Relaxed point defects in Sn2CPO6 (P21/c)

Each is one defect in a periodic cell, named by the atoms that it adds and removes. Nearby atoms may have rearranged, and its site needn't be the most stable one. Unless it was free, the lattice is the bulk crystal's, which may come from another functional.

One O vacancy (C16O95P16Sn32, charge -1, atomic moments summing to 0.6 μB), loosely relaxed in r2SCAN:
159
Lattice="9.5046 -5.8989 -0.1027 9.5046 5.8989 -0.1027 2.6075 0 22.0721" pbc="T T T"
O 16.706 -1.245 0.239
C 11.59 -2.696 0.337
O 11.832 -1.398 0.297
O 2.267 -1.335 0.324
O 7.12 -1.276 0.31
C 11.443 3.355 0.33
C 6.719 -2.463 0.373
C 6.833 3.456 0.421
Sn 10.503 -4.63 1.147
O 5.806 -2.897 1.131
O 10.598 2.882 1.136
O 5.956 3.012 1.213
Sn 10.512 0.502 1.306
Sn 5.694 0.742 1.422
Sn 15.203 0.715 1.357
O 17.017 1.078 2.32
O 12.285 0.885 2.365
O 2.676 0.947 2.523
O 7.491 0.899 2.463
O 9.545 -3.853 3.464
O 4.786 1.836 3.508
O 14.296 1.829 3.456
O 9.542 1.792 3.559
P 8.053 -4.216 3.719
P 12.778 1.529 3.665
Sn 15.025 -2.053 3.848
P 8.034 1.512 3.76
P 3.272 1.555 3.783
Sn 10.237 3.841 3.83
Sn 5.455 -2.009 3.95
Sn 10.361 -1.926 3.961
O 12.141 2.888 3.967
O 12.19 -2.969 4.054
O 7.364 -2.9 4.098
O 7.386 2.869 4.088
O 17.438 0.638 4.732
O 12.575 0.531 4.814
O 7.815 0.5 4.897
O 3.122 0.558 4.938
O 14.78 -2.405 5.937
O 5.253 -2.359 6.037
O 10.083 -2.323 6.004
O 10.093 3.552 5.967
O 15.252 -0.015 6.658
O 10.484 0.044 6.834
Sn 17.138 0.956 6.792
O 0.979 0.034 6.901
O 5.718 0.001 6.867
Sn 7.608 0.952 6.94
Sn 12.393 0.976 6.871
P 14.62 -1.36 7.042
Sn 2.876 0.972 6.991
P 9.874 -1.326 7.148
P 9.877 4.553 7.093
P 5.091 -1.363 7.182
O 17.857 -1.077 7.228
O 13.114 -1.056 7.318
O 8.356 -1.069 7.391
O 3.583 -1.067 7.456
O 10.415 -1.945 8.443
O 15.175 -1.933 8.355
O 10.399 3.956 8.413
O 5.646 -1.986 8.471
Sn 12.243 -2.174 9.429
Sn 7.507 3.698 9.419
Sn 12.216 3.713 9.412
Sn 7.475 -2.229 9.455
O 16.819 0.07 9.628
O 7.292 0.05 9.727
O 12.028 0.102 9.683
O 2.528 0.092 9.796
C 15.919 0.499 10.404
C 11.141 -5.364 10.471
C 6.41 0.494 10.515
C 11.132 0.537 10.462
O 10.747 1.728 10.54
O 15.531 1.69 10.482
O 10.775 -4.167 10.555
O 6.043 1.69 10.601
O 10.846 -1.665 11.333
O 15.625 -1.705 11.265
C 15.238 -0.515 11.343
O 10.818 4.23 11.322
O 6.097 -1.71 11.372
C 10.457 -0.474 11.407
C 10.449 5.426 11.407
C 5.728 -0.513 11.458
O 14.336 -0.084 12.116
O 19.063 -0.035 12.086
O 4.843 -0.073 12.244
O 9.558 -0.044 12.183
Sn 14.146 -3.694 12.422
Sn 14.126 2.185 12.414
Sn 9.374 -3.665 12.497
Sn 9.363 2.228 12.503
O 15.967 1.934 13.372
O 11.212 1.969 13.446
O 11.217 -3.919 13.451
O 6.465 1.971 13.509
O 13.274 1.071 14.479
O 18.023 1.094 14.456
O 3.775 1.078 14.577
O 8.523 1.097 14.558
P 11.77 -4.531 14.747
P 11.761 1.359 14.746
P 16.501 1.362 14.697
P 7.004 1.369 14.819
Sn 14.002 -0.966 14.95
Sn 18.752 -0.938 14.907
Sn 4.505 -0.96 15.041
Sn 9.241 -0.942 14.992
O 15.895 -0.008 15.032
O 20.65 0.007 14.967
O 6.398 -0.008 15.123
O 11.143 -0.008 15.064
O 16.29 2.386 15.807
O 11.6 -3.525 15.883
O 6.805 2.368 15.95
O 11.584 2.364 15.881
O 9.047 -0.55 17.044
O 13.736 -0.561 16.998
O 18.567 -0.53 16.96
O 4.256 -0.541 17.09
O 9.488 -2.928 17.826
O 14.217 -2.914 17.823
O 9.481 2.985 17.838
O 14.214 2.995 17.807
Sn 16.104 2.023 17.921
Sn 11.358 -3.896 17.965
Sn 11.359 2.033 17.974
P 18.343 -1.559 18.081
Sn 6.615 2.045 18.068
P 13.583 4.353 18.133
P 8.832 -1.578 18.166
P 13.588 -1.557 18.155
O 16.833 -1.842 18.269
O 7.327 -1.872 18.365
O 12.074 -1.864 18.414
O 12.07 4.058 18.373
O 18.873 -0.971 19.392
O 14.118 -0.915 19.433
O 9.371 -0.978 19.47
O 4.601 -0.911 19.525
Sn 11.187 -0.78 20.466
Sn 11.172 5.198 20.508
O 15.8 -3 20.63
Sn 15.847 -0.788 20.634
O 10.923 -3.041 20.742
Sn 6.318 -0.68 20.7
O 15.596 2.807 20.656
O 10.996 2.9 20.753
C 14.918 -3.481 21.444
C 10.015 -3.472 21.508
O 19.139 1.234 21.477
C 14.746 2.359 21.459
C 10.116 2.454 21.541
O 5.124 1.142 21.552
O 14.407 1.144 21.573
O 9.744 1.258 21.627

One interstitial Sn atom (C16O96P16Sn33, charge +2), loosely relaxed in r2SCAN:
161
Lattice="9.5046 -5.8989 -0.1027 9.5046 5.8989 -0.1027 2.6075 0 22.0721" pbc="T T T"
O 16.701 -1.246 0.245
O 11.926 -1.13 0.232
C 11.602 -2.334 0.331
O 7.134 -1.229 0.313
C 11.637 3.61 0.345
C 6.797 -2.434 0.417
O 2.508 -1.093 0.373
C 6.809 3.461 0.426
O 10.758 -2.818 1.145
O 10.734 3.17 1.112
Sn 10.598 -5.192 1.196
O 5.921 -2.897 1.2
Sn 10.449 0.909 1.186
O 5.931 3.012 1.215
Sn 5.741 0.693 1.344
Sn 15.278 0.707 1.322
O 12.216 0.989 2.312
O 7.498 0.903 2.45
O 17.065 0.926 2.457
O 2.779 1.002 2.505
O 14.276 1.798 3.439
O 9.558 1.851 3.444
O 9.559 -3.745 3.535
Sn 10.457 -1.651 3.487
P 12.759 1.509 3.645
O 4.785 1.925 3.628
P 8.024 -4.108 3.72
P 8.047 1.568 3.715
O 7.309 -2.777 3.821
P 3.291 1.608 3.812
Sn 5.348 -2.025 3.93
Sn 15.07 -1.995 3.87
O 7.438 2.949 4.005
Sn 10.266 3.828 3.991
O 12.06 -2.965 4.071
O 12.153 2.857 4.074
O 12.531 0.436 4.724
O 7.871 0.615 4.899
O 17.566 0.99 4.944
O 3.037 0.619 4.962
O 9.873 -1.854 5.613
Sn 10.239 -4.089 5.729
O 14.851 -2.487 5.947
O 5.519 -2.569 5.998
O 9.95 3.312 6.033
O 15.291 -0.123 6.728
O 5.695 -0.161 6.847
Sn 12.52 0.951 6.819
O 10.544 0.205 6.911
Sn 7.499 1.043 6.933
O 10.758 5.553 6.859
P 9.84 -1.136 6.998
P 14.625 -1.478 7.071
P 5.245 -1.62 7.155
O 13.115 -1.149 7.241
Sn 3.299 0.633 7.19
Sn 17.042 0.845 7.202
P 9.914 4.314 7.192
O 17.953 -1.103 7.327
O 3.714 -1.43 7.38
O 8.374 -0.893 7.402
O 10.444 -2.113 8.022
O 5.829 -2.179 8.445
O 15.115 -2.056 8.398
O 10.387 3.631 8.478
Sn 12.141 -2.273 9.297
Sn 7.526 -2.156 9.635
O 11.948 -0.005 9.565
O 16.705 0.005 9.583
Sn 7.371 3.547 9.608
Sn 12.177 3.455 9.555
O 2.503 -0.106 9.725
O 7.183 0.103 9.712
C 11.125 -5.515 10.388
O 10.729 -4.327 10.413
C 11.108 0.44 10.397
C 15.878 0.507 10.408
C 6.299 0.539 10.503
O 15.587 1.717 10.516
O 10.8 1.647 10.554
O 5.917 1.732 10.58
O 10.689 -1.781 11.122
O 15.535 -1.685 11.287
C 10.399 -0.572 11.308
O 10.842 4.111 11.347
O 6.05 -1.662 11.369
C 15.18 -0.48 11.36
C 10.471 5.312 11.391
C 5.643 -0.472 11.455
O 19.102 -0.136 12.079
O 14.298 -0.034 12.14
O 4.753 -0.06 12.243
O 9.575 -0.135 12.156
Sn 9.331 -3.786 12.463
Sn 14.033 -3.683 12.507
Sn 9.333 2.138 12.51
Sn 14.091 2.223 12.505
O 11.179 -3.947 13.431
O 15.944 1.972 13.423
O 6.409 1.934 13.495
O 11.175 1.951 13.456
O 18.014 1.053 14.409
O 8.493 1.055 14.502
O 13.251 1.098 14.489
O 3.739 1.099 14.594
P 11.718 -4.546 14.741
P 16.51 1.361 14.712
P 6.984 1.359 14.796
P 11.729 1.353 14.757
Sn 18.744 -0.984 14.879
Sn 13.988 -0.937 14.937
Sn 9.245 -0.989 14.963
O 20.632 -0.024 14.955
Sn 4.476 -0.944 15.051
O 11.132 -0.022 15.077
O 15.876 0.013 15.071
O 6.36 0.015 15.188
O 16.374 2.382 15.843
O 11.513 -3.537 15.871
O 6.847 2.406 15.906
O 11.535 2.36 15.89
O 18.555 -0.547 16.941
O 9.043 -0.578 17.025
O 13.702 -0.525 16.987
O 4.198 -0.533 17.101
O 14.193 -2.896 17.745
O 14.192 2.987 17.743
Sn 11.322 -3.912 17.949
O 9.427 -2.957 17.85
Sn 16.07 2.029 17.897
O 9.431 2.97 17.858
Sn 11.315 1.994 17.966
Sn 6.58 2.06 17.972
P 13.557 -1.55 18.114
P 18.34 -1.552 18.074
P 13.563 4.335 18.122
P 8.835 -1.579 18.16
O 16.814 -1.802 18.31
O 12.05 -1.859 18.4
O 7.307 -1.824 18.406
O 12.058 4.032 18.415
O 18.875 -0.952 19.384
O 14.12 -0.949 19.409
O 4.636 -0.974 19.519
O 9.366 -0.976 19.467
Sn 15.981 -0.643 20.317
Sn 11.212 -0.743 20.42
Sn 6.53 -0.647 20.357
Sn 11.211 5.144 20.455
O 15.79 -2.909 20.68
O 10.964 2.886 20.746
O 15.847 3.016 20.713
O 11.002 -2.994 20.771
C 14.899 -3.333 21.458
O 14.518 1.415 21.523
C 10.078 2.459 21.534
C 14.931 2.603 21.472
C 10.128 -3.435 21.567
O 9.697 1.262 21.608
O 19.301 1.257 21.576
O 5.023 1.363 21.639

One interstitial Sn atom (C16O96P16Sn33, charge +4), loosely relaxed in r2SCAN:
161
Lattice="9.5046 -5.8989 -0.1027 9.5046 5.8989 -0.1027 2.6075 0 22.0721" pbc="T T T"
O 11.931 -1.01 0.213
C 11.601 -2.211 0.332
O 7.116 -1.256 0.34
O 16.678 -1.258 0.267
C 6.785 -2.465 0.44
O 2.513 -1.015 0.38
C 11.677 3.677 0.357
C 6.799 3.442 0.453
Sn 10.529 0.921 1.042
Sn 10.61 -5.16 1.052
O 10.749 -2.681 1.148
O 10.798 3.203 1.133
O 5.937 -2.95 1.24
Sn 15.283 0.614 1.216
Sn 5.792 0.629 1.309
O 5.939 2.979 1.25
O 12.22 0.924 2.299
O 17.058 0.835 2.444
O 7.544 0.918 2.43
O 2.743 1.02 2.473
O 9.602 -3.836 3.442
Sn 10.446 -1.564 3.438
P 12.735 -4.065 3.549
O 14.261 1.734 3.506
O 9.584 1.812 3.538
O 12.222 -2.617 3.585
P 12.742 1.445 3.641
P 8.041 -4.183 3.658
O 4.745 1.863 3.719
P 8.074 1.465 3.751
O 7.332 -2.882 3.874
Sn 5.323 -2.098 3.914
Sn 15.148 -2.047 3.929
O 12.137 2.811 4.045
Sn 10.279 3.763 3.962
O 7.441 2.788 4.204
O 12.461 0.361 4.698
O 7.925 0.378 4.828
O 17.741 0.884 4.903
O 2.661 1.133 4.974
Sn 10.222 -4.565 5.326
O 10.109 -2.62 5.823
O 5.433 -2.505 6.026
O 14.771 -2.54 5.969
O 10.134 3.588 6.093
O 10.495 -0.309 6.654
O 15.174 -0.171 6.779
Sn 12.35 0.747 6.81
Sn 7.787 0.733 6.896
O 5.731 -0.118 6.968
O 1.062 0.106 6.966
P 9.871 -1.638 7.059
P 14.553 -1.553 7.113
P 5.183 -1.58 7.197
O 8.367 -1.369 7.233
O 17.861 -0.983 7.214
P 9.847 4.59 7.194
O 13.044 -1.259 7.308
Sn 16.84 0.893 7.326
O 3.66 -1.259 7.38
Sn 3.624 0.844 7.497
O 10.442 -2.328 8.283
O 15.088 -2.167 8.407
O 5.7 -2.182 8.493
O 10.389 4.134 8.528
O 11.765 0.041 9.508
O 16.589 -0.017 9.497
Sn 12.141 3.486 9.535
Sn 12.127 -2.228 9.585
Sn 7.415 -2.305 9.711
O 7.233 -0.001 9.721
Sn 7.326 3.466 9.653
O 2.71 0.036 9.766
C 10.946 0.533 10.336
C 11.292 -5.396 10.41
C 15.794 0.483 10.361
O 10.625 1.743 10.426
O 10.878 -4.218 10.45
C 6.359 0.48 10.495
O 5.996 1.684 10.546
O 15.478 1.685 10.457
O 10.648 -1.655 11.234
O 15.569 -1.706 11.29
C 10.296 -0.446 11.331
O 10.971 4.201 11.322
O 6.014 -1.701 11.388
C 15.168 -0.51 11.352
C 10.602 5.405 11.372
C 5.663 -0.491 11.467
O 19.209 -0.066 12.04
O 14.29 -0.083 12.141
O 9.461 -0.004 12.16
O 4.799 -0.044 12.26
Sn 9.315 -3.761 12.559
Sn 14.029 -3.687 12.569
Sn 9.276 2.247 12.606
Sn 14.017 2.187 12.556
O 11.169 1.944 13.441
O 15.912 1.927 13.401
O 11.183 -3.892 13.483
O 6.42 1.959 13.521
O 18.003 1.052 14.385
O 8.505 1.105 14.529
O 13.244 1.087 14.473
O 3.753 1.111 14.587
P 11.718 1.341 14.745
P 16.492 1.351 14.7
P 11.736 -4.523 14.771
P 6.99 1.387 14.826
Sn 9.237 -0.97 14.947
Sn 13.993 -0.965 14.949
Sn 18.774 -0.976 14.886
O 20.646 -0.001 14.968
Sn 4.503 -0.941 15.062
O 11.134 -0.04 15.052
O 15.878 0.007 15.098
O 6.384 0.036 15.214
O 16.371 2.399 15.807
O 11.563 -3.532 15.919
O 11.524 2.344 15.88
O 6.84 2.434 15.933
O 18.572 -0.538 16.935
O 9.076 -0.568 17.009
O 13.67 -0.525 16.978
O 4.174 -0.509 17.098
O 14.191 3.01 17.694
O 9.425 -2.955 17.841
O 14.195 -2.881 17.765
O 9.428 2.972 17.848
Sn 16.07 2.057 17.858
Sn 11.319 -3.919 17.979
Sn 11.309 1.981 17.953
Sn 6.576 2.08 17.989
P 8.852 -1.569 18.14
P 13.555 -1.535 18.121
P 18.357 -1.545 18.066
P 13.566 4.347 18.111
O 16.824 -1.776 18.311
O 12.055 -1.856 18.439
O 7.314 -1.79 18.377
O 12.066 4.029 18.432
O 14.133 -0.909 19.397
O 18.895 -0.95 19.376
O 4.661 -0.979 19.505
O 9.372 -0.968 19.455
Sn 16.03 -0.575 20.222
Sn 6.583 -0.587 20.268
Sn 11.228 -0.764 20.394
Sn 11.246 5.115 20.418
O 15.819 -2.805 20.71
O 15.919 3.097 20.737
O 10.968 -3.007 20.766
O 10.952 2.878 20.759
C 14.915 -3.218 21.472
O 14.562 1.501 21.489
C 14.987 2.691 21.471
C 10.103 -3.451 21.566
O 9.699 1.248 21.619
O 19.284 1.234 21.569
O 5.043 1.472 21.638
C 10.071 2.45 21.551

One interstitial Sn atom (C16O96P16Sn33, charge -2), loosely relaxed in r2SCAN:
161
Lattice="9.5046 -5.8989 -0.1027 9.5046 5.8989 -0.1027 2.6075 0 22.0721" pbc="T T T"
O 2.144 -1.186 0.224
O 7.152 -1.117 0.225
O 16.76 -1.126 0.195
C 6.859 -2.393 0.303
O 11.984 -1.217 0.302
C 11.477 3.35 0.314
C 11.61 -2.419 0.373
C 6.955 3.554 0.401
O 5.93 -2.826 1.145
Sn 15.324 0.805 1.131
O 10.448 2.927 1.069
Sn 10.44 -5.169 1.213
O 10.763 -2.872 1.188
Sn 5.914 0.718 1.183
O 6.131 3.062 1.216
Sn 10.485 0.759 1.291
Sn 3.814 -1.819 1.741
O 12.296 0.925 2.413
O 17.019 0.956 2.36
O 2.7 0.817 2.487
O 7.527 0.805 2.476
O 9.598 -4.142 3.54
O 4.773 1.781 3.493
O 14.28 1.979 3.502
O 9.521 1.776 3.585
P 12.776 1.633 3.68
P 8.101 -4.457 3.781
Sn 14.978 -2.108 3.825
P 3.278 1.472 3.76
P 8.015 1.457 3.776
O 12.092 3.025 3.82
Sn 10.095 3.832 3.834
Sn 10.266 -2.098 3.919
O 12.146 -3.068 3.989
O 7.354 2.81 4.076
Sn 5.749 -2.018 4.212
O 7.499 -3.123 4.27
O 17.422 0.37 4.758
O 7.807 0.45 4.916
O 3.123 0.469 4.912
O 12.547 0.723 4.883
O 14.743 -2.463 5.919
O 10.058 3.473 5.941
O 10.116 -2.433 6.03
O 5.336 -2.479 6.214
O 15.25 -0.088 6.688
O 10.487 -0.042 6.831
Sn 17.141 0.849 6.818
O 0.99 -0.071 6.901
O 5.758 -0.069 6.906
P 14.595 -1.431 7.04
Sn 2.866 0.899 6.973
Sn 7.662 0.877 6.987
Sn 12.365 0.936 6.971
P 9.88 -1.419 7.146
P 9.872 4.456 7.097
P 5.117 -1.406 7.293
O 17.865 -1.161 7.252
O 13.093 -1.104 7.3
O 8.36 -1.152 7.359
O 3.603 -1.118 7.471
O 15.145 -2.033 8.341
O 10.414 3.822 8.384
O 10.399 -2.003 8.467
O 5.632 -1.957 8.624
Sn 12.206 -2.234 9.482
Sn 7.443 3.674 9.482
Sn 12.183 3.677 9.486
Sn 7.471 -2.259 9.578
O 16.752 0.048 9.581
O 12.041 0.044 9.689
O 7.336 0.035 9.758
O 2.456 0.056 9.757
C 15.895 0.494 10.41
C 11.092 -5.391 10.462
C 6.44 0.485 10.537
C 11.151 0.49 10.481
O 15.567 1.716 10.518
O 10.759 -4.174 10.557
O 6.065 1.692 10.596
O 10.792 1.703 10.555
O 15.546 -1.704 11.228
O 10.828 -1.701 11.326
C 15.219 -0.482 11.334
O 10.751 4.214 11.299
O 6.134 -1.695 11.436
C 10.47 -0.487 11.404
C 10.406 5.43 11.388
C 5.757 -0.487 11.475
O 19.041 -0.022 12.095
O 9.58 -0.05 12.198
O 4.847 -0.039 12.239
O 14.362 -0.038 12.164
Sn 14.146 -3.66 12.347
Sn 9.371 -3.649 12.44
Sn 9.377 2.217 12.42
Sn 14.147 2.22 12.385
O 11.191 -3.865 13.43
O 11.198 2.003 13.42
O 15.956 2.041 13.412
O 6.444 2.041 13.481
O 18.016 1.138 14.443
O 3.751 1.128 14.545
O 8.5 1.126 14.519
O 13.249 1.121 14.491
P 11.746 -4.487 14.72
P 11.733 1.413 14.733
P 16.503 1.422 14.705
P 6.985 1.411 14.774
Sn 4.471 -0.908 14.927
Sn 13.995 -0.899 14.919
Sn 18.737 -0.898 14.86
O 20.631 0.042 14.923
Sn 9.218 -0.899 14.951
O 15.881 0.054 15.012
O 6.364 0.037 15.061
O 11.108 0.053 15.074
O 11.543 2.437 15.849
O 16.32 2.42 15.847
O 11.569 -3.491 15.865
O 6.8 2.402 15.919
O 18.544 -0.473 16.919
O 4.242 -0.481 16.968
O 8.931 -0.499 17.002
O 13.82 -0.508 16.991
O 14.183 3.066 17.724
O 14.224 -2.887 17.801
O 9.438 -2.849 17.813
Sn 16.038 2.069 17.935
O 9.452 3.055 17.851
Sn 11.313 -3.814 17.964
Sn 6.625 2.092 18.025
Sn 11.346 2.117 17.954
P 13.539 4.431 18.017
P 13.589 -1.526 18.114
P 18.314 -1.481 18.054
O 16.804 -1.775 18.233
P 8.803 -1.495 18.162
O 12.031 4.151 18.24
O 12.069 -1.807 18.287
O 7.294 -1.811 18.44
O 9.369 -0.86 19.429
O 14.076 -0.924 19.437
O 18.82 -0.859 19.362
O 4.565 -0.812 19.396
Sn 20.634 -0.475 20.34
Sn 6.331 -0.793 20.48
Sn 11.197 -0.742 20.498
Sn 15.827 -0.532 20.519
O 15.611 2.923 20.608
O 11.022 3.07 20.633
O 11.042 -2.933 20.693
O 15.737 -2.941 20.679
C 14.868 -3.397 21.464
C 10.112 -3.32 21.529
O 14.45 1.206 21.536
O 19.268 1.309 21.486
C 14.725 2.484 21.469
C 10.245 2.597 21.493
O 4.983 1.301 21.642
O 9.943 1.373 21.614

One interstitial Sn atom (C16O96P16Sn33, charge +3, atomic moments summing to 0.8 μB), loosely relaxed in r2SCAN:
161
Lattice="9.5046 -5.8989 -0.1027 9.5046 5.8989 -0.1027 2.6075 0 22.0721" pbc="T T T"
O 16.64 -1.176 0.212
O 11.955 -1.023 0.22
C 11.653 -2.234 0.344
O 7.149 -1.172 0.322
C 6.772 -2.368 0.399
O 2.476 -1.068 0.409
C 6.784 3.52 0.412
C 11.6 3.635 0.38
Sn 10.619 -5.062 1.127
O 10.796 -2.715 1.139
Sn 10.509 0.823 1.123
O 5.866 -2.818 1.154
Sn 15.182 0.771 1.199
O 5.924 3.056 1.21
O 10.73 3.167 1.169
Sn 5.786 0.728 1.31
O 12.236 1.005 2.296
O 7.557 1.018 2.397
O 16.919 0.993 2.38
O 2.694 0.999 2.666
O 9.483 -3.793 3.327
O 14.278 1.872 3.414
P 7.938 -4.066 3.626
P 12.785 1.513 3.627
O 9.59 1.73 3.647
O 4.825 1.957 3.623
P 12.82 -4.046 3.668
O 12.232 -2.631 3.717
O 7.293 -2.718 3.827
Sn 10.352 -1.693 3.763
P 8.046 1.489 3.761
Sn 5.324 -1.961 3.935
Sn 15.182 -1.961 3.903
Sn 10.25 3.681 4.017
O 12.138 2.846 4.085
O 7.507 2.872 4.169
O 12.609 0.417 4.683
O 7.757 0.406 4.803
O 17.513 0.977 4.837
Sn 10.272 -5.057 5.013
O 2.927 1.141 5.132
O 10.058 -2.91 5.747
O 14.817 -2.491 5.931
O 5.411 -2.519 6.015
O 10.197 3.588 6.128
O 10.575 -0.578 6.382
O 15.204 -0.129 6.748
Sn 12.274 0.69 6.774
P 9.907 -1.858 6.917
O 5.8 -0.16 6.944
Sn 7.821 0.615 6.91
P 14.607 -1.515 7.086
O 1.178 0.067 7.072
Sn 16.898 0.973 7.131
P 5.192 -1.576 7.189
O 8.426 -1.494 7.155
O 17.931 -0.936 7.168
P 9.915 4.592 7.245
O 13.098 -1.246 7.314
O 3.678 -1.238 7.376
Sn 3.477 0.87 7.425
O 10.505 -2.444 8.186
O 15.156 -2.129 8.374
O 5.698 -2.209 8.48
O 10.364 4.046 8.585
Sn 12.138 -2.261 9.518
O 11.71 -0.008 9.468
O 16.666 0 9.546
Sn 7.375 3.523 9.633
Sn 12.149 3.49 9.57
Sn 7.408 -2.367 9.693
O 7.255 -0.033 9.713
O 2.667 -0.026 9.825
C 10.938 0.483 10.342
C 15.837 0.477 10.376
C 11.261 -5.453 10.471
O 10.866 -4.266 10.517
C 6.39 0.46 10.489
O 10.66 1.698 10.483
O 15.505 1.681 10.48
O 6.045 1.668 10.557
O 10.626 -1.714 11.196
O 15.563 -1.716 11.273
C 10.293 -0.504 11.327
C 15.175 -0.517 11.344
O 6.02 -1.724 11.377
O 10.948 4.154 11.393
C 10.568 5.355 11.432
C 5.684 -0.51 11.457
O 14.291 -0.092 12.129
O 19.165 -0.111 12.087
O 9.485 -0.062 12.184
O 4.823 -0.06 12.253
Sn 9.327 -3.776 12.522
Sn 14.059 -3.709 12.528
Sn 14.03 2.172 12.539
Sn 9.292 2.2 12.591
O 15.911 1.931 13.408
O 11.18 -3.9 13.471
O 11.168 1.928 13.462
O 6.427 1.961 13.528
O 18.001 1.061 14.404
O 8.504 1.087 14.541
O 13.249 1.08 14.486
O 3.75 1.104 14.579
P 16.489 1.351 14.707
P 11.735 -4.526 14.761
P 11.726 1.341 14.768
P 6.989 1.37 14.83
Sn 18.759 -0.97 14.885
Sn 9.241 -0.978 14.978
Sn 13.994 -0.969 14.955
O 20.639 -0.001 14.966
Sn 4.489 -0.944 15.057
O 11.134 -0.031 15.1
O 15.877 0 15.087
O 6.377 0.014 15.191
O 16.346 2.391 15.82
O 11.561 -3.529 15.906
O 6.832 2.403 15.947
O 11.546 2.361 15.891
O 18.554 -0.517 16.935
O 9.034 -0.551 17.035
O 13.713 -0.53 16.995
O 4.196 -0.491 17.095
O 9.423 -2.937 17.841
O 14.186 -2.902 17.778
O 14.185 3.036 17.757
Sn 16.055 2.064 17.88
O 9.43 3.001 17.857
Sn 11.315 -3.894 17.971
Sn 11.324 2.04 17.973
Sn 6.58 2.074 18.009
P 13.559 -1.548 18.129
P 18.338 -1.522 18.067
P 13.559 4.389 18.128
P 8.834 -1.561 18.164
O 16.808 -1.769 18.302
O 7.306 -1.804 18.418
O 12.049 -1.841 18.418
O 12.053 4.086 18.42
O 14.124 -0.943 19.421
O 18.861 -0.916 19.377
O 9.37 -0.966 19.474
O 4.633 -0.905 19.517
Sn 16.012 -0.564 20.243
Sn 11.227 -0.715 20.399
Sn 6.537 -0.632 20.36
Sn 11.196 5.202 20.444
O 15.881 -2.811 20.72
O 15.778 3.05 20.704
O 11.01 -2.955 20.79
O 10.97 2.95 20.754
C 10.096 -3.376 21.55
C 15.001 -3.232 21.507
O 19.227 1.324 21.524
O 14.442 1.456 21.483
C 10.077 2.521 21.533
C 14.865 2.644 21.464
O 9.707 1.319 21.603
O 5.167 1.45 21.719
